Relaxed crystal structures

LaPtAu2 (C2/c), relaxed in r2SCAN+rVV10:
{"group": "C2/c", "cell": {"a": 5.313, "b": 13.673, "c": 5.321, "beta": 118.24}, "sites": [["La", "4e", 0, 0.1349, 0.25], ["Pt", "4e", 0, 0.7517, 0.25], ["Au", "8f", 0.1757, 0.4216, 0.0935]]}

Ca3La3Pt4 (Amm2), relaxed in r2SCAN+rVV10:
{"group": "Amm2", "cell": {"a": 4.091, "b": 11.123, "c": 11.321}, "sites": [["Ca", "2a", 0, 0, 0], ["Ca", "4e", 0.5, 0.2436, 0.0873], ["La", "2a", 0, 0, 0.6838], ["La", "4d", 0, 0.1595, 0.3389], ["Pt", "2b", 0.5, 0, 0.2059], ["Pt", "2b", 0.5, 0, 0.4809], ["Pt", "4e", 0.5, 0.1387, 0.835]]}

La2PtGe (P21/m), relaxed in r2SCAN+rVV10:
{"group": "P2_1/m", "cell": {"a": 6.044, "b": 4.427, "c": 8.424, "beta": 110.75}, "sites": [["La", "2e", 0.2267, 0.25, 0.4427], ["La", "2e", 0.2267, 0.25, 0.9156], ["Pt", "2e", 0.6597, 0.25, 0.2928], ["Ge", "2e", 0.6678, 0.25, 0.7947]]}

LaAuTl2 (I4/mmm), relaxed in r2SCAN+rVV10:
{"group": "I4/mmm", "cell": {"a": 4.964, "c": 16.924}, "sites": [["La", "4e", 0, 0, 0.14], ["Au", "4d", 0, 0.5, 0.25], ["Tl", "4c", 0, 0.5, 0], ["Tl", "4e", 0, 0, 0.3599]]}

LaAuTl2 (Cmcm), relaxed in r2SCAN+rVV10:
{"group": "Cmcm", "cell": {"a": 4.846, "b": 11.35, "c": 7.421}, "sites": [["La", "4c", 0, 0.4067, 0.25], ["Au", "4c", 0, 0.688, 0.25], ["Tl", "8f", 0, 0.1309, 0.0425]]}

LaPtAl4 (Cmcm), relaxed in r2SCAN+rVV10:
{"group": "Cmcm", "cell": {"a": 4.269, "b": 16.115, "c": 6.771}, "sites": [["La", "4c", 0, 0.385, 0.25], ["Pt", "4c", 0, 0.7224, 0.25], ["Al", "4a", 0, 0, 0], ["Al", "4c", 0, 0.5726, 0.25], ["Al", "8f", 0, 0.1882, 0.0532]]}

LaPtSn2 (Immm), relaxed in r2SCAN+rVV10:
{"group": "Immm", "cell": {"a": 4.683, "b": 9.486, "c": 17.721}, "sites": [["La", "4g", 0, 0.2401, 0], ["La", "4i", 0, 0, 0.2044], ["Pt", "8l", 0, 0.252, 0.3505], ["Sn", "4i", 0, 0, 0.4199], ["Sn", "4j", 0.5, 0, 0.0778], ["Sn", "8l", 0, 0.3429, 0.1978]]}

LaPtSn2 (Cmcm), relaxed in r2SCAN+rVV10:
{"group": "Cmcm", "cell": {"a": 4.532, "b": 18.923, "c": 4.671}, "sites": [["La", "4c", 0, 0.1096, 0.25], ["Pt", "4c", 0, 0.3222, 0.25], ["Sn", "4c", 0, 0.4593, 0.25], ["Sn", "4c", 0, 0.7481, 0.25]]}

Ca3La3Pt4 (R-3), relaxed in r2SCAN+rVV10:
{"group": "R-3", "cell": {"a": 8.873, "c": 34.653}, "sites": [["La", "3a", 0, 0, 0], ["Ca", "3b", 0, 0, 0.5], ["Ca", "6c", 0, 0, 0.0985], ["La", "6c", 0, 0, 0.6007], ["Ca", "18f", 0.6745, 0.5889, 0.0362], ["La", "18f", 0.6754, 0.6027, 0.5372], ["Pt", "18f", 0.6862, 0.9458, 0.0482], ["Pt", "18f", 0.6864, 0.9527, 0.549]]}
